Relaxed crystal structures

BiSb3Te6 (Pmc21), relaxed in r2SCAN+rVV10:
{"group": "Pmc2_1", "cell": {"a": 4.272, "b": 12.259, "c": 12.984}, "sites": [["Sb", "2a", 0, 0.0801, 0], ["Sb", "2a", 0, 0.2946, 0.334], ["Sb", "2b", 0.5, 0.2039, 0.6173], ["Bi", "2b", 0.5, 0.4143, 0.9577], ["Te", "2a", 0, 0.0516, 0.6882], ["Te", "2a", 0, 0.2936, 0.8452], ["Te", "2a", 0, 0.3848, 0.5333], ["Te", "2b", 0.5, 0.1121, 0.4191], ["Te", "2b", 0.5, 0.1975, 0.107], ["Te", "2b", 0.5, 0.4465, 0.2631]]}

BiSb3S6 (R3m), relaxed in r2SCAN+rVV10:
{"group": "R3m", "cell": {"a": 3.923, "c": 55.831}, "sites": [["Bi", "3a", 0, 0, 0], ["Sb", "3a", 0, 0, 0.1021], ["Sb", "3a", 0, 0, 0.4998], ["Sb", "3a", 0, 0, 0.6004], ["S", "3a", 0, 0, 0.1918], ["S", "3a", 0, 0, 0.2993], ["S", "3a", 0, 0, 0.4102], ["S", "3a", 0, 0, 0.6934], ["S", "3a", 0, 0, 0.801], ["S", "3a", 0, 0, 0.9086]]}

Sb3AsS6 (R3m), relaxed in r2SCAN+rVV10:
{"group": "R3m", "cell": {"a": 3.82, "c": 55.267}, "sites": [["As", "3a", 0, 0, 0], ["Sb", "3a", 0, 0, 0.1001], ["Sb", "3a", 0, 0, 0.4999], ["Sb", "3a", 0, 0, 0.6042], ["S", "3a", 0, 0, 0.193], ["S", "3a", 0, 0, 0.3038], ["S", "3a", 0, 0, 0.407], ["S", "3a", 0, 0, 0.6894], ["S", "3a", 0, 0, 0.8], ["S", "3a", 0, 0, 0.9109]]}

Sb3AsTe6 (Pmc21), relaxed in r2SCAN+rVV10:
{"group": "Pmc2_1", "cell": {"a": 4.179, "b": 11.861, "c": 13.227}, "sites": [["Sb", "2a", 0, 0.0916, 0], ["Sb", "2a", 0, 0.2931, 0.3293], ["Sb", "2b", 0.5, 0.2117, 0.6073], ["As", "2b", 0.5, 0.4225, 0.9249], ["Te", "2a", 0, 0.0539, 0.6817], ["Te", "2a", 0, 0.2999, 0.842], ["Te", "2a", 0, 0.4027, 0.5175], ["Te", "2b", 0.5, 0.1124, 0.4141], ["Te", "2b", 0.5, 0.2168, 0.0999], ["Te", "2b", 0.5, 0.4544, 0.2554]]}
